Relaxed structures from a DFT study of these cases:
- an O vacancy with added 2 H near the interface of amorphous Al2O3 on β-Ga2O3(-201)
- an O vacancy near the interface of amorphous Al2O3 on β-Ga2O3(-201)

They can include metastable forms and reference structures, such as a clean host or a free molecule. Learned potentials proposed many of the starting structures, and made any amorphous part.

A periodic cell (Al48Ga60H2O161, charge +2), relaxed in r2SCAN:
271
Lattice="10.5862 0 0 0.3246 10.5813 0 0 0 25.3893" pbc="T T T"
Al 0.472 9.938 0.039
Ga 5.976 8.683 0.128
Ga 3.691 6.657 0.227
Ga 7.838 0.147 0.429
Ga 9.888 2.259 0.356
Ga 1.701 4.237 0.446
O 3.389 4.856 0.822
O 5.456 6.944 0.79
O 7.611 9.078 1.039
O 0.995 2.674 1.087
O 6.213 4.018 1.146
O 0.412 5.518 1.074
O 4.77 9.954 1.101
O 9.597 0.475 1.187
O 3.89 1.916 1.231
O 8.396 6.136 1.161
O 6.652 1.434 1.255
O 2.615 7.692 1.283
O 10.493 8.495 1.312
O 1.854 10.432 1.318
O 8.823 3.388 1.412
Ga 6.465 5.881 2.016
Ga 4.347 3.758 2.083
Ga 2.083 1.601 2.23
Ga 1.043 7.184 2.24
Ga 8.696 8.024 2.185
Ga 3.218 9.276 2.159
Ga 5.073 0.791 2.41
Ga 7.274 2.896 2.468
Ga 9.385 4.946 2.476
Ga 10.846 10.112 2.634
O 4.946 5.306 3.128
O 2.77 3.206 3.168
O 7.127 7.357 3.159
O 3.321 0.385 3.294
O 5.509 2.525 3.326
O 7.665 4.637 3.348
O 9.897 6.713 3.257
O 2.07 6.031 3.431
O 4.284 8.192 3.42
O 1.492 8.829 3.407
O 0.634 1.075 3.497
O 9.264 9.445 3.462
O 6.453 10.26 3.513
O 8.321 1.771 3.603
O 10.518 3.932 3.578
Ga 3.785 6.495 3.938
Ga 5.989 8.536 3.998
Ga 7.795 0.102 4.147
Ga 10.008 2.263 4.141
Ga 1.661 4.355 4.061
Ga 3.186 0.522 5.142
Ga 9.744 6.883 5.119
Ga 5.369 2.651 5.176
Ga 7.549 4.77 5.188
Ga 1.375 8.95 5.239
O 4.88 0.97 5.728
O 9.246 5.215 5.738
O 7.057 3.093 5.762
O 0.83 7.284 5.756
O 3.049 9.445 5.769
O 4.207 3.839 5.927
O 1.476 4.484 5.933
O 6.399 5.962 5.936
O 3.651 6.609 5.857
O 8.6 8.06 5.938
O 5.851 8.718 5.89
O 7.682 0.266 5.994
O 2.053 1.708 5.968
O 9.86 2.389 5.997
O 10.79 10.161 5.988
Ga 4.831 5.386 6.907
Ga 1.886 6.229 6.941
Ga 7.039 7.498 6.925
Ga 4.089 8.35 6.923
Ga 0.495 1.13 6.97
Ga 8.098 2.025 6.996
Ga 2.667 3.25 6.952
Ga 10.279 4.139 6.969
Ga 9.224 9.586 6.966
Ga 6.245 10.484 6.956
O 9.311 0.776 8.005
O 6.546 1.439 8.018
O 0.902 2.891 7.992
O 8.722 3.568 8.024
O 3.084 5.018 7.972
O 0.341 5.645 8.019
O 5.265 7.126 7.955
O 2.522 7.769 7.967
O 7.45 9.234 7.977
O 4.713 9.884 7.99
O 3.691 2.197 8.214
O 5.848 4.332 8.197
O 8.061 6.451 8.204
O 10.246 8.534 8.233
O 1.51 0.079 8.255
Ga 3.228 0.501 8.738
Ga 5.383 2.645 8.747
Ga 7.541 4.781 8.715
Ga 9.764 6.847 8.763
Ga 1.37 8.954 8.75
Ga 9.197 0.883 9.841
Ga 0.786 3.024 9.83
Ga 2.94 5.153 9.822
Ga 5.139 7.266 9.802
Ga 7.331 9.362 9.821
O 2.464 3.478 10.426
O 4.622 5.609 10.42
O 6.82 7.699 10.422
O 9.008 9.806 10.441
O 0.264 1.381 10.488
O 3.105 0.64 10.62
O 5.276 2.769 10.625
O 7.425 4.91 10.603
O 9.637 6.97 10.646
O 3.978 8.44 10.605
O 1.226 9.082 10.629
O 6.181 10.562 10.619
O 8.066 2.08 10.677
O 10.218 4.19 10.674
O 1.798 6.324 10.673
Ga 8.598 3.7 11.524
Ga 1.351 0.251 11.598
Ga 6.462 1.515 11.618
Ga 3.527 2.401 11.629
Ga 5.647 4.538 11.624
Ga 2.438 7.862 11.64
Ga 10.068 8.712 11.639
Ga 4.623 9.972 11.6
Ga 0.237 5.759 11.677
Ga 7.855 6.637 11.658
O 10.697 10.281 12.637
O 4.722 1.171 12.705
O 1.974 1.785 12.65
O 6.891 3.286 12.654
O 4.122 3.945 12.668
O 9.076 5.379 12.73
O 6.306 6.038 12.687
O 8.515 8.145 12.668
O 2.846 9.598 12.652
O 0.642 7.521 12.787
O 5.648 8.903 12.829
O 7.491 0.45 12.876
O 1.271 4.683 12.885
O 3.437 6.851 12.949
O 9.614 2.666 13.065
Ga 9.195 0.804 13.405
Ga 0.909 3.002 13.427
Ga 2.964 5.155 13.446
Ga 5.145 7.251 13.439
Ga 7.337 9.326 13.368
H 9.137 3.155 13.834
Al 6.723 3.438 14.407
Al 2.754 9.697 14.416
Al 4.653 1.183 14.5
Al 9.046 5.462 14.55
Al 0.508 7.618 14.599
O 4.411 10.131 14.916
O 6.282 1.78 15
O 10.687 5.95 15.121
O 1.282 0.221 15.17
O 9.087 1.001 15.229
O 5.584 4.551 15.226
O 2.113 8.214 15.154
O 7.26 9.451 15.232
O 0.791 2.862 15.26
O 2.834 5.029 15.255
O 7.96 6.66 15.304
O 5.302 7.362 15.299
O 3.544 2.297 15.362
O 9.936 8.755 15.429
Al 6.378 6.068 15.938
Al 7.201 0.551 16.043
Al 1.953 1.642 16.007
H 8 3.439 16.114
Al 4.023 3.903 16.13
Al 5.508 9.02 16.148
Al 10.467 10.338 16.227
Al 9.922 2.672 16.381
Al 8.421 8.166 16.367
Al 1.367 5.179 16.461
O 8.081 2.77 16.87
O 5.594 0.114 16.986
Al 2.321 8.292 16.957
O 0.113 1.322 17.214
O 10.53 4.168 17.237
O 3.931 9.021 17.242
O 1.487 6.777 17.343
O 6.745 8.093 17.333
O 8.659 10.431 17.278
O 2.659 4.178 17.435
O 6.927 5.303 17.425
O 1.012 9.431 17.473
O 2.614 0.993 17.561
O 5.102 3.551 17.694
O 9.307 7.205 17.697
Al 4.098 0.099 17.925
Al 6.941 3.543 18.195
Al 1.107 0.372 18.338
Al 8.221 5.987 18.407
Al 0.346 7.448 18.718
Al 3.802 4.13 18.752
Al 7.801 0.484 18.916
O 6.694 1.921 19.048
Al 10.227 4.141 18.991
O 8.471 4.309 19.035
Al 6.613 8.268 19.13
O 4.422 0.441 19.646
O 10.709 5.778 19.576
O 2.094 7.906 19.616
O 4.172 5.585 19.651
O 4.907 8.361 19.697
O 7.541 9.61 19.749
O 7.478 6.826 19.751
O 9.168 0.681 19.929
O 0.474 2.88 19.874
O 10.298 8.592 19.942
O 1.197 0.154 19.999
O 3.489 2.924 19.995
Al 3.601 7.191 20.131
Al 5.245 2.067 20.232
Al 1.952 3.07 20.844
Al 4.431 9.727 20.814
Al 10.552 1.267 20.948
O 5.847 3.728 20.87
Al 1.236 9.085 20.903
Al 9.077 9.585 20.933
Al 5.048 5.302 21.319
Al 0.345 5.838 21.334
Al 8 6.495 21.429
O 1.681 4.67 21.673
O 9.262 5.239 21.843
O 4.106 6.859 21.8
O 2.938 9.416 21.778
O 5.451 1.476 21.923
O 1.583 1.821 21.97
O 0.93 7.348 22.012
O 8.665 8.025 21.958
O 10.62 10.227 21.952
O 6.417 6.225 22.086
O 5.574 9.312 22.077
O 9.514 2.205 22.247
O 8.164 10.553 22.325
Al 5.633 3.121 22.736
O 4.304 4.37 22.702
Al 6.179 0.068 22.751
Al 5.497 7.64 22.84
Al 8.913 3.731 22.906
Al 9.269 0.651 23.245
Al 2.68 4.754 23.174
O 7.205 3.696 23.462
Al 3.118 9.41 23.576
Al 1.75 1.72 23.699
Al 8.64 8.278 23.715
Al 1.003 7.372 23.755
O 6.929 7.952 24.003
O 3.07 0.532 24.102
O 2.083 3.408 24.154
O 2.225 6.133 24.208
O 9.889 7.031 24.247
O 4.284 8.159 24.191
O 1.54 8.956 24.274
O 0.246 1.028 24.371
O 5.285 2.408 24.378
O 9.766 4.14 24.416
O 9.421 9.726 24.418
O 6.207 10.494 24.499
O 8.267 1.672 24.678
Al 4.503 0.972 25.145
Al 6.825 2.88 25.135
Al 9.595 5.65 25.305

A periodic cell (Al48Ga60H2O161, charge +2), relaxed in r2SCAN:
271
Lattice="10.5862 0 0 0.3246 10.5813 0 0 0 25.3893" pbc="T T T"
Al 0.464 9.935 0.042
Ga 5.972 8.681 0.132
Ga 3.685 6.654 0.229
Ga 7.831 0.145 0.43
Ga 9.882 2.252 0.359
Ga 1.694 4.232 0.454
O 3.383 4.853 0.822
O 5.451 6.944 0.79
O 7.608 9.075 1.037
O 0.987 2.669 1.092
O 0.403 5.514 1.076
O 4.765 9.952 1.101
O 9.592 0.472 1.187
O 3.885 1.912 1.235
O 6.207 4.018 1.151
O 8.39 6.136 1.163
O 6.651 1.435 1.256
O 2.61 7.692 1.283
O 10.49 8.493 1.312
O 1.85 10.431 1.319
O 8.818 3.39 1.407
Ga 6.463 5.882 2.019
Ga 4.345 3.759 2.085
Ga 2.081 1.6 2.234
Ga 1.041 7.185 2.244
Ga 8.694 8.024 2.187
Ga 3.215 9.275 2.162
Ga 5.069 0.793 2.414
Ga 7.272 2.9 2.473
Ga 9.386 4.947 2.478
Ga 10.845 10.113 2.636
O 4.944 5.307 3.129
O 2.768 3.208 3.167
O 7.126 7.359 3.16
O 3.32 0.385 3.296
O 5.508 2.526 3.328
O 9.897 6.716 3.258
O 7.667 4.639 3.351
O 2.071 6.033 3.432
O 4.285 8.193 3.42
O 1.492 8.83 3.408
O 0.633 1.075 3.498
O 9.262 9.446 3.461
O 6.454 10.261 3.51
O 8.323 1.772 3.6
O 10.52 3.933 3.577
Ga 3.786 6.496 3.943
Ga 5.989 8.537 4.002
Ga 7.795 0.105 4.147
Ga 10.009 2.266 4.143
Ga 1.662 4.357 4.064
Ga 3.194 0.526 5.146
Ga 9.751 6.888 5.122
Ga 5.376 2.655 5.18
Ga 7.556 4.776 5.192
Ga 1.382 8.955 5.241
O 4.888 0.973 5.727
O 9.254 5.219 5.738
O 7.066 3.097 5.76
O 0.839 7.288 5.755
O 3.057 9.447 5.768
O 4.216 3.846 5.928
O 1.485 4.49 5.935
O 6.407 5.969 5.938
O 3.659 6.614 5.859
O 8.607 8.065 5.939
O 5.858 8.722 5.892
O 7.688 0.271 5.993
O 2.063 1.715 5.969
O 9.868 2.396 5.997
O 10.797 10.169 5.984
Ga 4.841 5.392 6.911
Ga 1.896 6.235 6.944
Ga 7.047 7.505 6.929
Ga 4.099 8.356 6.926
Ga 0.504 1.137 6.968
Ga 8.106 2.033 6.998
Ga 2.678 3.256 6.956
Ga 10.288 4.147 6.973
Ga 9.231 9.594 6.965
Ga 6.255 10.491 6.959
O 9.321 0.785 8.001
O 6.557 1.447 8.017
O 0.914 2.9 7.992
O 8.731 3.575 8.025
O 3.098 5.026 7.976
O 0.351 5.654 8.019
O 5.275 7.131 7.961
O 2.532 7.776 7.967
O 7.46 9.242 7.978
O 4.722 9.892 7.987
O 1.52 0.087 8.249
O 3.708 2.206 8.218
O 5.862 4.338 8.199
O 8.071 6.456 8.206
O 10.258 8.543 8.227
Ga 3.238 0.51 8.736
Ga 7.552 4.787 8.727
Ga 1.38 8.963 8.748
Ga 5.4 2.652 8.758
Ga 9.773 6.859 8.76
Ga 9.211 0.897 9.836
Ga 0.801 3.035 9.831
Ga 2.973 5.16 9.827
Ga 5.16 7.27 9.81
Ga 7.346 9.38 9.824
O 2.481 3.488 10.423
O 4.651 5.614 10.436
O 6.842 7.712 10.419
O 9.028 9.818 10.435
O 0.279 1.391 10.483
O 5.87 0.004 10.609
O 3.115 0.651 10.615
O 5.304 2.784 10.635
O 7.443 4.92 10.615
O 9.658 6.988 10.642
O 4.002 8.455 10.607
O 1.246 9.089 10.625
O 8.082 2.093 10.677
O 10.235 4.205 10.67
O 1.828 6.332 10.679
Ga 8.616 3.708 11.531
Ga 1.372 0.265 11.594
Ga 6.479 1.532 11.629
Ga 3.542 2.41 11.622
Ga 2.459 7.882 11.636
Ga 10.083 8.722 11.635
Ga 4.646 9.99 11.599
Ga 5.685 4.543 11.664
Ga 0.259 5.771 11.666
Ga 7.873 6.661 11.662
O 1.986 1.803 12.649
O 10.724 10.282 12.631
O 4.723 1.175 12.687
O 6.94 3.297 12.7
O 4.138 3.95 12.658
O 9.109 5.409 12.714
O 6.328 6.067 12.693
O 8.53 8.17 12.673
O 2.863 9.615 12.656
O 0.66 7.528 12.787
O 5.675 8.93 12.831
O 7.51 0.456 12.861
O 1.291 4.702 12.896
O 3.459 6.88 12.947
O 9.645 2.678 13.041
Ga 9.214 0.823 13.348
Ga 0.928 3.018 13.441
Ga 2.996 5.175 13.401
Ga 5.167 7.284 13.44
Ga 7.359 9.345 13.409
H 9.17 3.19 13.827
Al 2.767 9.726 14.422
Al 4.645 1.198 14.479
Al 6.873 3.388 14.505
Al 9.079 5.469 14.517
Al 0.527 7.636 14.592
O 4.425 10.147 14.924
O 6.269 1.754 14.964
O 10.734 5.952 15.138
O 1.284 0.245 15.172
O 9.129 0.981 15.184
O 5.657 4.518 15.196
O 2.931 5.068 15.225
O 2.126 8.237 15.161
O 3.51 2.305 15.335
O 0.726 2.91 15.275
O 8.002 6.66 15.306
O 5.335 7.376 15.3
O 7.267 9.483 15.263
O 9.957 8.742 15.431
Al 6.407 6.055 15.887
Al 1.894 1.692 16.027
Al 7.223 0.675 16.126
Al 4.078 3.879 16.079
Al 9.664 2.538 16.204
Al 5.541 9.052 16.156
Al 10.489 10.322 16.213
Al 1.511 5.245 16.384
Al 8.427 8.236 16.404
O 7.948 2.462 16.848
O 5.612 0.139 17.031
H 9.872 5.026 16.979
Al 2.331 8.336 16.966
O 0.089 1.384 17.182
O 10.455 4.279 17.215
O 3.941 9.053 17.247
O 1.517 6.794 17.337
O 8.696 10.316 17.259
O 2.632 4.168 17.394
O 6.892 5.27 17.385
O 6.761 8.094 17.359
O 1.021 9.468 17.471
O 2.592 1.032 17.567
O 5.075 3.512 17.641
O 9.308 7.11 17.698
Al 4.085 0.136 17.928
Al 6.951 3.432 18.037
Al 1.07 0.426 18.334
Al 8.11 5.986 18.411
Al 3.794 4.116 18.715
Al 0.348 7.411 18.735
Al 7.806 0.488 18.89
O 8.45 4.283 18.95
O 6.667 1.909 19.079
Al 10.181 4.125 19.066
Al 6.591 8.289 19.143
O 4.163 5.566 19.633
O 10.728 5.743 19.592
O 2.079 7.886 19.619
O 4.395 0.445 19.66
O 4.886 8.362 19.7
O 7.542 9.618 19.747
O 0.485 2.86 19.848
O 7.434 6.826 19.77
O 9.173 0.679 19.909
O 10.285 8.572 19.934
O 1.186 0.147 19.989
O 3.482 2.93 19.978
Al 3.596 7.175 20.12
Al 5.247 2.065 20.251
Al 1.957 3.064 20.841
Al 4.408 9.727 20.816
O 5.829 3.714 20.919
Al 1.226 9.077 20.894
Al 9.064 9.58 20.924
Al 10.549 1.246 20.951
Al 5.03 5.287 21.327
Al 0.337 5.83 21.353
Al 7.977 6.49 21.443
O 1.665 4.653 21.683
O 9.243 5.221 21.823
O 4.092 6.847 21.789
O 2.918 9.41 21.779
O 5.429 1.465 21.943
O 10.607 10.216 21.944
O 1.574 1.815 21.965
O 0.915 7.343 22.018
O 8.654 8.019 21.957
O 6.399 6.213 22.103
O 5.558 9.303 22.076
O 9.506 2.199 22.238
O 8.153 10.548 22.322
Al 5.616 3.117 22.75
O 4.284 4.37 22.723
Al 6.167 0.057 22.751
Al 5.48 7.632 22.841
Al 8.896 3.718 22.91
Al 9.256 0.645 23.246
Al 2.661 4.746 23.186
O 7.194 3.69 23.475
Al 3.105 9.403 23.577
Al 1.741 1.712 23.698
Al 8.628 8.275 23.715
Al 0.989 7.368 23.762
O 6.917 7.952 24.001
O 3.06 0.525 24.101
O 2.068 3.398 24.162
O 2.205 6.127 24.214
O 9.874 7.025 24.246
O 4.268 8.148 24.188
O 1.528 8.952 24.276
O 0.238 1.022 24.366
O 5.274 2.406 24.392
O 9.761 4.141 24.407
O 9.413 9.722 24.416
O 6.199 10.489 24.501
O 8.264 1.667 24.675
Al 4.493 0.966 25.148
Al 6.816 2.875 25.144
Al 9.585 5.644 25.307

A periodic cell (Al48Ga60H2O161, charge +2), relaxed in r2SCAN:
271
Lattice="10.5862 0 0 0.3246 10.5813 0 0 0 25.3893" pbc="T T T"
Al 0.457 9.94 0.048
Ga 5.963 8.687 0.138
Ga 3.677 6.655 0.238
Ga 7.823 0.149 0.435
Ga 9.876 2.253 0.371
Ga 1.685 4.235 0.463
O 3.376 4.854 0.824
O 5.445 6.945 0.788
O 7.602 9.077 1.038
O 0.981 2.67 1.096
O 0.398 5.519 1.081
O 4.758 9.955 1.104
O 9.585 0.473 1.19
O 3.878 1.915 1.242
O 6.2 4.022 1.161
O 8.384 6.14 1.169
O 6.645 1.44 1.259
O 2.602 7.695 1.287
O 10.483 8.494 1.316
O 1.843 10.432 1.323
O 8.806 3.393 1.407
Ga 6.453 5.884 2.025
Ga 4.337 3.76 2.093
Ga 2.074 1.599 2.241
Ga 8.686 8.023 2.192
Ga 3.208 9.275 2.17
Ga 1.034 7.185 2.251
Ga 5.062 0.792 2.421
Ga 7.265 2.9 2.483
Ga 9.376 4.947 2.486
Ga 10.838 10.109 2.643
O 4.936 5.308 3.133
O 2.76 3.208 3.17
O 7.117 7.358 3.161
O 3.313 0.381 3.3
O 5.501 2.523 3.335
O 9.891 6.713 3.265
O 7.661 4.636 3.36
O 2.066 6.03 3.436
O 4.279 8.188 3.424
O 1.486 8.827 3.413
O 0.625 1.073 3.5
O 9.254 9.443 3.464
O 6.448 10.256 3.512
O 8.318 1.766 3.601
O 10.513 3.928 3.579
Ga 3.779 6.494 3.955
Ga 5.982 8.534 4.011
Ga 1.653 4.355 4.072
Ga 7.788 0.101 4.153
Ga 10.003 2.261 4.151
Ga 9.751 6.873 5.132
Ga 3.189 0.513 5.152
Ga 5.373 2.642 5.189
Ga 7.555 4.761 5.205
Ga 1.379 8.944 5.248
O 4.885 0.957 5.727
O 9.255 5.204 5.743
O 7.065 3.079 5.763
O 0.84 7.275 5.76
O 3.058 9.431 5.767
O 4.215 3.834 5.938
O 1.482 4.481 5.942
O 6.405 5.955 5.946
O 3.658 6.602 5.869
O 5.858 8.707 5.9
O 7.683 0.254 5.998
O 2.058 1.703 5.968
O 9.863 2.378 6.003
O 8.606 8.046 5.953
O 10.791 10.153 5.988
Ga 4.843 5.377 6.925
Ga 7.048 7.484 6.944
Ga 4.094 8.343 6.935
Ga 0.499 1.122 6.973
Ga 8.102 2.015 7.008
Ga 2.672 3.243 6.96
Ga 10.284 4.135 6.984
Ga 1.893 6.225 6.957
Ga 9.229 9.578 6.974
Ga 6.25 10.474 6.964
O 9.311 0.756 8.011
O 6.546 1.431 8.012
O 0.912 2.883 7.99
O 8.729 3.557 8.021
O 3.097 5.014 7.985
O 0.345 5.649 8.025
O 5.275 7.117 7.968
O 2.528 7.765 7.976
O 7.458 9.222 7.988
O 4.717 9.877 7.989
O 1.521 0.063 8.239
O 3.703 2.192 8.216
O 5.87 4.325 8.212
O 8.067 6.431 8.23
O 10.25 8.528 8.247
Ga 3.232 0.497 8.735
Ga 5.395 2.639 8.757
Ga 7.564 4.755 8.764
Ga 9.767 6.844 8.782
Ga 1.374 8.949 8.764
Ga 0.79 3.011 9.831
Ga 2.97 5.139 9.838
Ga 5.161 7.244 9.816
Ga 7.342 9.354 9.832
Ga 9.201 0.862 9.852
O 0.288 1.345 10.45
O 2.472 3.466 10.425
O 4.65 5.592 10.447
O 6.84 7.69 10.441
O 9.015 9.782 10.483
O 3.109 0.63 10.611
O 8.057 2.077 10.632
O 5.291 2.768 10.632
O 10.229 4.211 10.619
O 7.462 4.88 10.647
O 4.006 8.428 10.614
O 1.238 9.066 10.642
O 6.189 10.567 10.596
O 1.822 6.318 10.685
O 9.639 6.984 10.677
Ga 1.352 0.25 11.612
Ga 6.477 1.524 11.604
Ga 3.53 2.393 11.629
Ga 8.674 3.63 11.598
Ga 7.873 6.601 11.647
Ga 2.454 7.867 11.634
Ga 4.637 9.986 11.58
Ga 5.694 4.511 11.67
Ga 0.258 5.735 11.662
Ga 10.073 8.695 11.692
O 4.727 1.163 12.682
O 1.998 1.775 12.657
O 6.937 3.276 12.696
O 4.132 3.936 12.656
O 9.135 5.351 12.716
O 6.319 6.054 12.7
O 2.865 9.592 12.652
O 10.709 10.248 12.667
O 7.513 0.464 12.84
O 0.63 7.505 12.82
O 8.474 8.096 12.793
O 5.668 8.944 12.828
O 9.699 2.606 12.892
O 1.283 4.678 12.899
O 3.438 6.866 12.959
Ga 9.22 0.894 13.303
Ga 0.847 2.974 13.379
Ga 2.982 5.147 13.404
Ga 5.149 7.291 13.395
Ga 7.336 9.398 13.413
H 8.064 7.158 14.256
Al 2.795 9.708 14.409
Al 4.655 1.203 14.471
Al 6.921 3.363 14.484
Al 9.197 5.174 14.497
Al 0.499 7.61 14.625
O 4.444 10.145 14.921
O 6.284 1.751 14.954
O 8.029 6.549 15.037
O 1.334 0.265 15.146
O 5.662 4.483 15.15
O 9.146 0.959 15.172
O 0.736 2.922 15.247
O 2.957 5.09 15.236
O 10.748 5.911 15.167
O 2.111 8.244 15.165
O 3.539 2.315 15.343
O 5.408 7.391 15.265
O 7.283 9.514 15.283
O 9.964 8.77 15.475
Al 6.415 6.008 15.757
Al 1.915 1.738 16.017
Al 7.224 0.719 16.14
Al 9.655 2.537 16.127
Al 4.099 3.893 16.069
Al 10.662 10.364 16.075
Al 5.565 9.073 16.157
Al 1.528 5.241 16.395
Al 8.49 8.578 16.669
O 7.954 2.429 16.863
H 9.892 4.997 16.95
O 5.601 0.177 17.028
Al 2.348 8.336 16.967
O 0.104 1.39 17.134
O 10.494 4.29 17.241
O 7.003 5.325 17.247
O 3.96 9.053 17.241
O 1.527 6.8 17.348
O 8.634 10.326 17.319
O 2.652 4.159 17.392
O 6.788 8.171 17.395
O 1.055 9.494 17.445
O 2.595 1.05 17.56
O 5.119 3.604 17.642
O 9.305 7.223 17.706
Al 4.08 0.148 17.926
Al 6.977 3.459 18.017
Al 1.063 0.452 18.32
Al 8.117 6.056 18.369
Al 3.808 4.148 18.715
Al 0.366 7.44 18.75
Al 7.77 0.533 18.934
O 8.432 4.336 18.922
O 6.65 1.954 19.088
Al 10.165 4.154 19.065
Al 6.568 8.318 19.178
O 4.156 5.596 19.643
O 10.702 5.778 19.595
O 2.069 7.911 19.624
O 4.39 0.467 19.66
O 4.866 8.387 19.715
O 7.417 6.839 19.754
O 7.523 9.646 19.779
O 9.155 0.712 19.922
O 0.468 2.891 19.851
O 10.282 8.609 19.932
O 1.17 0.178 19.979
O 3.48 2.955 19.97
Al 3.581 7.199 20.139
Al 5.233 2.096 20.262
Al 1.95 3.087 20.835
Al 4.396 9.76 20.826
O 5.816 3.737 20.936
Al 1.217 9.112 20.899
Al 9.058 9.602 20.937
Al 10.539 1.274 20.955
Al 5.017 5.308 21.341
Al 0.323 5.848 21.359
Al 7.968 6.502 21.433
O 1.658 4.675 21.681
O 9.23 5.232 21.819
O 4.078 6.866 21.804
O 2.905 9.435 21.783
O 5.419 1.482 21.947
O 10.602 10.239 21.946
O 1.57 1.837 21.961
O 0.904 7.361 22.019
O 8.646 8.03 21.953
O 6.389 6.238 22.096
O 5.547 9.324 22.081
O 9.5 2.216 22.246
O 8.147 10.565 22.33
O 4.273 4.388 22.736
Al 6.16 0.076 22.76
Al 5.607 3.135 22.763
Al 5.472 7.653 22.849
Al 8.887 3.734 22.919
Al 2.647 4.76 23.192
Al 9.25 0.662 23.256
O 7.186 3.705 23.485
Al 3.098 9.418 23.585
Al 1.733 1.726 23.697
Al 8.622 8.284 23.716
Al 0.982 7.381 23.765
O 6.91 7.965 24.001
O 3.054 0.541 24.103
O 2.054 3.411 24.164
O 2.198 6.142 24.217
O 9.867 7.035 24.247
O 4.262 8.166 24.193
O 1.521 8.964 24.278
O 0.232 1.032 24.369
O 5.268 2.416 24.4
O 9.755 4.158 24.409
O 9.408 9.729 24.416
O 6.194 10.501 24.506
O 8.258 1.674 24.68
Al 4.487 0.975 25.155
Al 6.812 2.883 25.155
Al 9.581 5.655 25.313
